Relaxed structures: amorphous Ti80Sr13Ta7 oxide

A learned potential made each cell by melting and quenching, and DFT then relaxed it at 0 K.

A cell of the glass, with its volume free (O66Sr5Ta2Ti28), relaxed in r2SCAN+rVV10:
101
Lattice="10.7253 0 0 0 10.7253 0 0 0 10.7253" pbc="T T T"
Ti 8.468 2.533 0.007
O 2.385 1.791 0.091
O 7.025 3.912 0.246
O 4.996 1.651 0.312
O 10.291 1.79 0.409
O 6.688 6.428 0.411
Sr 3.638 10.312 0.448
Ta 3.758 3.084 0.493
Ti 6.191 8.318 0.624
Ti 3.428 6.443 0.659
O 8.063 8.858 0.715
O 9.265 6.003 0.819
O 4.568 4.842 1.151
O 4.309 7.929 1.218
Ti 9.538 7.813 1.318
Ti 7.798 5.23 1.515
O 8.825 3.459 1.675
O 8.123 1.065 1.874
O 2.434 5.936 2.128
O 6.098 9.527 2.082
Ti 10.556 2.494 2.193
O 0.611 4.101 2.183
O 3.411 2.974 2.383
Ti 7.824 10.14 2.52
O 0.981 1.143 2.609
O 0.054 7.092 2.649
O 7.796 6.858 2.657
O 9.577 9.262 2.678
O 5.975 1.864 3.002
O 3.623 0.276 3.09
Ti 7.616 2.585 3.138
O 7.142 4.459 3.163
Ti 3.799 4.758 3.224
O 1.81 9.152 3.359
Ti 0.928 5.525 3.485
O 4.96 6.219 3.619
O 9.545 2.329 3.724
Ti 1.852 0.238 3.838
Sr 4.318 8.684 3.832
Ti 4.384 1.86 3.864
Ti 6.737 6.293 4.023
Ti 0.173 8.484 3.978
O 7.502 10.445 4.335
O 4.609 3.67 4.436
O 2.374 4.917 4.382
O 10.356 4.813 4.713
O 6.522 8.015 4.777
O 1.004 7.042 4.94
O 2.61 1.489 5.064
O 7.603 2.593 5.095
O 9.394 8.297 5.158
O 0.53 10.287 5.191
Ti 9.45 3.344 5.346
O 5.164 1.295 5.522
O 7.28 5.62 5.68
Ta 7.812 8.995 5.799
Ti 6.876 1.087 6.121
O 10.44 2.144 6.297
O 3.723 9.937 6.349
Sr 5.438 4.094 6.617
Ti 0.701 6.21 6.609
O 8.743 10.674 6.591
Ti 3.167 0.978 6.757
Ti 10.642 0.103 6.855
O 6.399 10.07 6.935
O 8.931 4.071 7.001
Ti 8.122 5.99 7.242
O 3.457 2.737 7.348
O 0.905 4.483 7.333
O 4.812 7.671 7.366
O 7.777 7.842 7.356
O 3.394 5.371 7.5
O 9.901 6.447 7.455
O 6.642 2.102 7.576
O 1.641 0.682 7.673
O 1.628 7.305 7.722
Ti 4.734 9.456 7.785
Ti 10.189 3.014 8.023
O 10.69 9.353 8.005
Ti 2.524 3.959 8.231
O 6.896 5.339 8.447
Ti 3.468 7.043 8.396
O 4.512 0.591 8.514
O 10.014 1.19 8.624
O 3.191 8.925 8.901
O 1.017 2.944 9.068
Sr 8.358 9.76 9.105
Ti 5.725 1.746 9.251
Ti 1.13 8.617 9.271
O 4.974 3.508 9.39
O 9.24 3.645 9.542
O 4.558 6.347 9.744
O 5.848 9.175 9.847
Ti 0.852 1.212 9.857
O 7.402 1.267 9.914
Ti 5.961 5.12 9.972
O 2.713 4.372 10.133
O 2.127 7.032 10.193
O 1.302 10.19 10.23
Sr 0.428 5.163 10.512
O 10.487 8.077 10.494

A cell of the glass, with its volume free (O65Sr4Ta2Ti28), relaxed in r2SCAN+rVV10:
99
Lattice="10.3845 0 0 0 10.3845 0 0 0 10.3845" pbc="T T T"
O 0.831 4.766 0.044
O 7.084 5.634 0.002
Ti 5.214 4.955 0.159
O 9.991 9.641 0.256
O 9.397 7.288 0.466
Ti 3.481 7.421 0.502
Sr 1.97 0.316 0.678
O 5.534 3.082 0.666
Ti 9.814 3.525 0.688
O 1.022 2.589 1.115
Ti 2.341 3.974 1.102
O 3.581 5.567 1.212
Ti 0.4 6.296 1.231
O 5.202 7.576 1.25
O 8.758 2.246 1.558
O 9.191 5.015 1.707
Ti 6.145 9.126 1.672
Ti 7.55 5.905 1.804
Ti 9.399 8.846 1.91
O 5.911 4.997 2.003
O 7.913 10.211 2.033
O 4.725 10.293 2.002
O 7.628 7.7 2.128
O 2.761 8.225 2.055
O 3.362 2.968 2.338
Ti 5.218 3.131 2.505
O 1.415 5.095 2.484
O 0.287 7.516 2.619
O 0.386 9.896 2.641
Ti 8.087 1.457 3.004
O 6.243 1.698 3.079
O 2.516 0.425 3.332
Ti 1.664 8.809 3.426
Sr 4.398 6.532 3.587
O 5.955 8.882 3.609
Ti 4.472 0.135 3.785
O 7.203 5.992 3.943
O 8.804 8.752 3.992
Ti 2.19 2.102 4.141
O 0.533 3.055 4.104
O 8.152 3.191 4.153
O 5.339 4.186 4.159
Ti 1.115 4.948 4.323
O 2.091 6.851 4.378
Ti 7.27 7.795 4.398
O 9.194 0.89 4.497
O 4.054 1.896 4.563
O 9.805 5.551 4.671
O 3.535 9.053 4.675
O 2.72 3.997 4.853
Ti 7.112 4.278 5.005
O 0.868 8.93 5.257
O 5.49 0.175 5.531
Ti 9.42 9.698 5.498
Ti 4.312 3.458 5.73
O 1.609 1.632 5.831
Ti 10.034 2.203 5.826
O 5.873 7.654 5.833
O 6.136 2.875 6.013
O 8.486 7.392 6.099
Ti 1.795 7.481 6.089
O 1.294 5.654 6.33
Ti 4.484 9.228 6.301
O 7.732 9.811 6.328
O 4.61 5.198 6.491
Ti 6.788 1.244 6.629
Ta 9.668 5.819 6.597
O 10.22 3.763 6.68
O 7.894 4.795 6.675
O 10.232 0.421 6.806
O 8.37 1.952 6.882
O 3.395 7.612 6.953
O 3.801 2.811 7.422
O 0.306 7.494 7.379
Ti 7.345 8.197 7.421
O 3.49 10.305 7.422
Ti 1.644 0.55 7.564
Ti 4.948 6.569 7.553
O 5.59 8.848 7.891
O 6.758 6.557 8.08
Sr 1.778 4.103 8.171
O 6.057 1.229 8.326
O 9.318 5.814 8.542
O 8.589 8.742 8.62
O 1.382 1.766 8.733
Ti 7.717 4.825 8.713
O 1.207 9.481 8.697
O 5.939 4.081 8.81
Ti 4.703 2.611 9.01
Ti 4.847 10.054 9.224
O 4.342 6.293 9.295
Ta 10.356 8.178 9.254
O 8.766 3.432 9.56
Sr 8.271 0.824 9.718
O 3.993 1.159 9.868
O 3.446 3.773 9.931
O 3.593 8.943 9.896
O 1.456 7.242 10.297
O 6.313 9.78 10.299

A cell of the glass, with its volume free (O64Sr5Ta2Ti27), relaxed in r2SCAN+rVV10:
98
Lattice="10.5916 0 0 0 10.5916 0 0 0 10.5916" pbc="T T T"
Ti 10.131 0.33 0.152
Ti 6.49 0.813 0.192
O 10.156 3.396 0.186
O 0.222 6.691 0.15
Ti 8.33 3.235 0.259
O 8.327 5.192 0.446
O 2.106 3.553 0.602
Ti 1.666 7.836 0.709
O 0.674 9.482 0.697
O 8.642 8.262 0.758
O 3.417 8.589 0.855
O 6.504 2.67 0.977
O 4.965 0.388 1.144
Ti 3.505 4.646 1.053
O 5.072 5.922 1.407
Ti 9.284 6.408 1.429
O 2.453 6.108 1.482
O 7.578 10.577 1.795
O 10.243 0.815 2.027
Ti 4.257 9.628 2.075
O 5.816 8.417 2.254
O 8.65 2.945 2.383
O 4.125 3.451 2.433
Sr 0.597 3.306 2.454
Ti 7.777 8.814 2.468
O 1.257 7.971 2.575
O 2.533 10.34 2.632
Ti 5.891 3.102 2.697
O 10.18 5.572 2.661
O 7.754 6.886 2.673
Ti 0.564 9.76 2.741
Ti 8.457 1.261 2.921
Ti 5.751 6.556 2.857
O 9.519 9.034 3.075
O 6.531 4.67 3.169
Ti 2.216 6.531 3.414
O 3.936 6.972 3.649
O 6.642 1.621 3.715
O 2.172 4.721 3.804
O 4.515 9.957 4.017
O 7.291 9.489 4.262
Ti 2.806 0.408 4.433
O 1.803 2.1 4.403
O 0.824 10.465 4.442
Sr 8.613 4.789 4.453
O 9.169 1.274 4.59
O 4.23 1.776 4.634
Ti 3.228 3.488 4.71
Ti 5.686 0.49 4.936
O 4.752 4.446 4.977
O 1.516 7.322 5.025
O 6.229 6.834 5.233
Ti 0.191 1.486 5.334
O 10.51 3.429 5.436
O 8.902 7.012 5.362
Ta 7.535 8.341 5.753
Sr 3.835 8.098 5.936
Ti 0.004 7.665 5.986
O 9.352 9.282 5.976
O 2.861 10.315 6.051
O 7.146 3.605 6.182
O 5.859 9.464 6.168
O 2.554 3.892 6.425
Ta 5.747 5.196 6.429
O 5.751 1.184 6.679
Ti 0.718 4.248 6.874
O 0.088 5.968 6.925
O 0.252 0.756 7.011
O 7.297 5.852 7.368
O 4.343 6.05 7.363
O 8.13 1.074 7.521
Ti 9.342 10.378 7.496
Ti 6.834 2.527 7.586
O 0.619 8.303 7.578
O 5.216 3.69 7.699
O 7.607 8.903 7.68
Ti 5.996 10.221 8.004
O 10.552 3.26 8.134
Ti 3.487 4.128 8.301
O 4.503 9.411 8.372
Sr 2.28 10.497 8.399
O 2.728 2.585 8.748
O 1.651 5.031 8.705
Ti 0.664 6.729 8.797
O 9.246 6.896 8.894
O 5.954 1.333 9.114
O 7.695 3.668 9.081
Ti 7.914 5.648 9.061
O 9.531 9.791 9.268
O 2.115 7.66 9.434
Ti 8.094 8.432 9.624
Ti 1.04 3.124 9.676
O 6.879 6.975 9.691
Sr 4.558 7.281 9.761
O 0.795 1.226 9.912
O 4.085 4.797 9.919
O 6.75 9.707 9.882
O 8.477 1.373 10.5

A cell of the glass, with its volume free (O68Sr4Ta4Ti27), relaxed in r2SCAN+rVV10:
103
Lattice="10.8631 0 0 0 10.8631 0 0 0 10.8631" pbc="T T T"
Sr 6.459 7.381 0.018
O 0.426 6.631 0.1
Ta 2.967 8.234 0.13
O 2.851 10.378 0.276
O 10.585 3.902 0.367
O 4.75 4.186 0.379
Sr 6.381 2.293 0.459
Ti 9.191 10.614 0.465
O 9.251 1.599 0.743
O 2.379 4.5 0.879
O 8.249 4.203 1.045
Ti 0.759 5.156 1.235
O 7.54 10.378 1.245
O 1.089 1.757 1.262
Ti 10.472 7.985 1.29
O 1.484 8.684 1.374
Ti 1.344 10.635 1.441
O 8.789 7.029 1.485
O 3.979 7.521 1.559
O 10.325 9.932 1.859
Ti 4.182 4.28 2.146
Ti 9.039 2.647 2.34
Ti 8.06 5.601 2.34
O 6.367 6.202 2.261
O 0.254 6.623 2.538
O 5.068 0.768 2.738
O 3.22 2.785 2.669
O 5.762 3.52 2.654
O 5.713 8.998 2.662
O 7.593 1.67 2.778
O 2.217 0.249 2.897
Ti 1.37 2.62 2.92
O 0.644 4.265 2.961
Ta 6.687 10.554 2.954
Ta 5.012 7.283 3.336
O 10.402 1.876 3.383
O 4.031 5.633 3.384
O 8.616 4.025 3.505
Ti 3.619 1.103 3.926
O 8.777 6.278 4.049
O 7.935 9.549 4.141
Ti 6.192 2.593 4.171
Ti 0.096 6.107 4.332
O 6.508 7.372 4.635
O 1.768 2.06 4.681
O 6.536 0.663 4.754
O 4.033 8.012 4.825
O 4.578 2.419 4.917
O 1.78 6.036 4.912
O 0.407 10.311 4.924
Ti 0.07 1.179 5.095
Ti 8.179 7.816 5.072
O 10.375 7.693 5.204
O 3.765 10.685 5.177
O 6.82 3.886 5.268
Ti 8.553 4.733 5.391
O 10.384 4.712 5.45
O 9.08 1.019 5.568
Ti 7.722 10.679 5.863
Ti 3.041 6.822 5.968
Ti 0.374 9.044 6.217
O 2.118 8.733 6.353
O 4.143 5.52 6.52
O 8.142 6.323 6.529
O 8.433 9.009 6.569
Ta 4.115 9.572 6.678
O 0.113 2.035 6.753
O 5.97 9.939 6.897
O 8.597 3.584 6.956
Sr 1.569 3.927 7.008
Ti 9.248 2.019 7.42
O 7.63 0.889 7.486
O 4.16 7.846 7.491
Sr 6.016 3.943 7.56
O 1.962 6.335 7.555
O 10.837 10.28 7.555
Ti 8.524 7.253 8.119
O 10.346 7.776 8.132
O 3.543 10.667 8.112
Ti 4.033 6.176 8.445
O 3.669 4.189 8.641
Ti 7.174 10.267 8.64
O 10.83 5.095 8.81
O 7.331 8.42 8.875
O 5.649 6.023 8.979
Ti 0.837 6.596 8.976
O 9.777 2.538 9.147
Ti 10.834 9.563 9.204
O 7.441 3.52 9.512
O 8.445 6.039 9.452
O 1.495 8.665 9.499
O 8.755 10.637 9.473
O 1.644 2.729 9.557
O 6.019 0.154 9.774
Ti 4.135 10.835 9.836
O 2.886 6.606 9.944
Ti 8.934 4.282 9.954
O 4.526 8.922 10.136
Ti 3.311 3.458 10.226
O 4.11 1.797 10.254
O 0.273 0.161 10.42
Ti 0.235 2.146 10.44
O 9.745 8.75 10.607

A cell of the glass, with its volume free (O66Sr5Ta2Ti28), relaxed in r2SCAN+rVV10:
101
Lattice="10.8611 0 0 0 10.8611 0 0 0 10.8611" pbc="T T T"
Ti 1.903 4.872 0.109
O 0.907 0.481 0.281
O 9.359 8.075 0.282
Ta 10.403 9.985 0.345
O 5.57 0.327 0.627
O 3.332 6.06 0.667
O 7.351 2.411 0.756
Ti 10.398 3.775 0.81
O 3.804 8.785 0.83
O 8.753 0.031 0.885
O 9.064 5.085 0.989
Ti 7.338 4.224 1.095
O 6.936 6.373 1.108
O 5.397 4.536 1.523
Sr 3.139 0.074 1.719
Ti 8.474 7.134 1.672
O 1.163 4.304 1.771
Ti 3.346 7.551 1.951
O 0.248 9.669 2.043
O 9.745 2.777 2.133
O 1.447 6.85 2.059
O 7.605 8.729 2.148
Sr 6.968 0.78 2.573
O 4.872 7.009 2.807
O 7.458 4.123 2.901
Ti 6 5.623 3.097
O 9.817 7.296 3.09
Ti 0.584 8.195 3.059
O 2.671 8.826 3.246
Ti 1.33 5.341 3.44
O 3.095 4.897 3.526
O 4.625 0.866 3.557
O 7.528 6.661 3.705
O 10.336 4.853 3.799
Ti 9.207 3.248 3.951
Ti 7.656 8.726 4.009
O 8.62 10.344 4.101
O 1.436 6.937 4.431
O 6.05 9.417 4.375
O 7.828 1.995 4.587
O 10.305 1.964 4.736
O 5.406 4.923 4.659
O 0.523 9.146 4.681
Ti 9.157 6.071 4.766
Ti 4.762 10.656 4.924
Ti 2.451 8.415 5.14
O 8.469 4.528 5.308
Ti 8.963 0.734 5.391
O 1.614 4.703 5.429
Ta 3.596 5.065 5.395
O 8.726 7.998 5.454
O 3.084 10.129 5.496
O 3.725 7.064 5.755
O 3.936 3.37 6.204
O 10.445 6.462 6.161
Ti 10.411 8.486 6.196
Sr 1.348 0.904 6.314
Sr 6.39 3.075 6.266
O 5.404 0.6 6.389
O 10.169 10.367 6.468
O 7.767 10.802 6.727
O 1.46 8.467 6.777
Ti 0.995 5.577 7.063
O 5.5 8.529 7.08
O 9.466 1.849 7.24
O 5.8 5.661 7.303
O 3.024 5.382 7.435
Ti 6.161 10.137 7.609
Ti 4.569 7.086 7.663
O 0.102 4.269 7.807
O 7.891 4.076 7.926
O 2.146 2.352 8.11
Ti 3.561 3.463 8.082
O 9.953 8.539 8.086
Ti 8.984 10.172 8.073
Ti 9.477 3.279 8.209
O 0.907 6.81 8.498
O 5.023 2.597 8.56
Ti 1.745 8.774 8.614
O 1.756 10.635 8.629
Ti 7.047 5.543 8.709
O 3.358 8.044 8.709
O 7.487 9.36 8.76
O 4.98 10.455 8.99
O 8.648 6.39 9.102
O 7.15 1.125 9.237
O 9.763 0.132 9.51
O 5.455 6.688 9.517
Ti 10.269 7.081 9.619
Ti 1.805 1.397 9.762
Ti 5.265 1.105 9.91
O 3.525 4.357 9.863
O 9.522 2.861 10.073
O 6.52 4.473 10.109
O 0.637 8.674 10.184
O 3.405 1.408 10.472
Ti 8.376 1.38 10.484
O 1.198 3.162 10.504
O 0.3 5.617 10.548
Ti 4.866 5.317 10.721
Sr 6.104 8.804 10.822

A cell of the glass, with its volume free (O65Sr4Ta2Ti28), relaxed in r2SCAN+rVV10:
99
Lattice="10.5772 0 0 0 10.5772 0 0 0 10.5772" pbc="T T T"
O 9.359 1.563 0.055
Ta 2.567 2.948 0.401
O 4.851 6.479 0.352
O 4.876 10.128 0.406
O 0.01 8.987 0.485
Sr 2.26 9.867 0.516
O 6.454 4.319 0.694
O 9.444 4.238 0.764
Ti 9.073 10.342 0.766
O 7.346 0.104 0.914
O 0.853 6.128 1.282
O 2.957 1.346 1.463
O 3.627 4.05 1.467
Ti 5.025 5.212 1.614
Ti 10.045 7.489 1.61
O 3.005 7.94 1.64
Ti 7.836 4.633 1.737
O 1.014 3.067 1.774
Ti 9.759 2.448 1.925
O 5.925 8.372 1.86
O 8.554 8.679 1.901
Ti 6.084 10.369 2.181
O 9.779 0.617 2.288
O 5.482 1.545 2.361
O 7.91 2.992 2.556
O 6.585 5.926 2.561
O 8.907 6.306 2.611
Ti 1.999 6.698 2.711
O 3.935 6.159 3.021
O 0.533 7.859 3.017
O 4.274 9.959 2.993
Ta 7.425 7.61 3.075
Ti 4.247 8.116 3.055
Ti 3.665 1.172 3.159
O 5.503 3.963 3.597
O 10.101 2.816 3.699
Ti 1.237 3.528 3.697
O 2.922 2.814 3.787
O 6.921 10.171 3.824
Ti 6.262 2.491 3.854
O 1.348 5.328 3.878
O 2.24 0.401 4.194
O 2.788 8.006 4.244
O 5.779 7.791 4.312
O 8.216 8.126 4.727
O 4.754 1.543 4.789
Sr 9.567 0.772 5.032
Sr 4.894 5.661 5.277
Ti 2.062 9.461 5.263
O 7.364 5.458 5.381
Sr 10.211 6.815 5.364
O 7.362 2.532 5.483
O 1.26 2.81 5.515
O 0.377 9.312 5.46
Ti 6.657 9.079 5.565
Ti 3.095 2.08 5.731
O 3.856 3.668 6.099
O 9.772 4.371 6.195
O 4.929 9.329 6.189
Ti 7.91 4.305 6.5
O 7.387 0.059 6.644
O 2.644 0.176 6.651
O 2.672 8.044 6.885
Ti 0.776 3.923 7.013
O 1.536 5.518 6.967
Ti 6.644 1.847 7.203
O 7.194 8.217 7.23
O 6.049 3.719 7.4
O 4.858 1.545 7.544
O 10.519 1.467 7.591
O 2.395 2.63 7.674
O 9.661 7.577 7.735
Ti 3.807 9.391 7.658
O 8.229 2.656 7.947
Ti 4.294 3.566 7.935
O 7.854 5.389 8.099
O 3.933 5.368 8.158
Ti 2.62 6.675 8.178
Ti 1.633 0.939 8.271
Ti 7.283 9.742 8.385
Ti 8.142 6.974 8.643
O 1.037 9.692 8.639
O 5.43 9.595 8.69
O 10.411 4.008 8.769
O 3.293 0.148 9.028
O 6.781 0.977 9.008
Ti 9.646 2.338 8.972
Ti 10.509 8.42 9.146
O 3.684 8.021 9.151
O 1.159 6.882 9.302
O 8.872 9.65 9.335
Ti 4.976 0.819 9.565
O 4.151 2.6 9.78
O 6.887 7.923 9.756
O 1.324 1.691 9.902
O 1.848 4.472 10.084
O 9.391 6.752 10.212
Ti 0.202 5.282 10.284
Ti 5.214 8.193 10.39
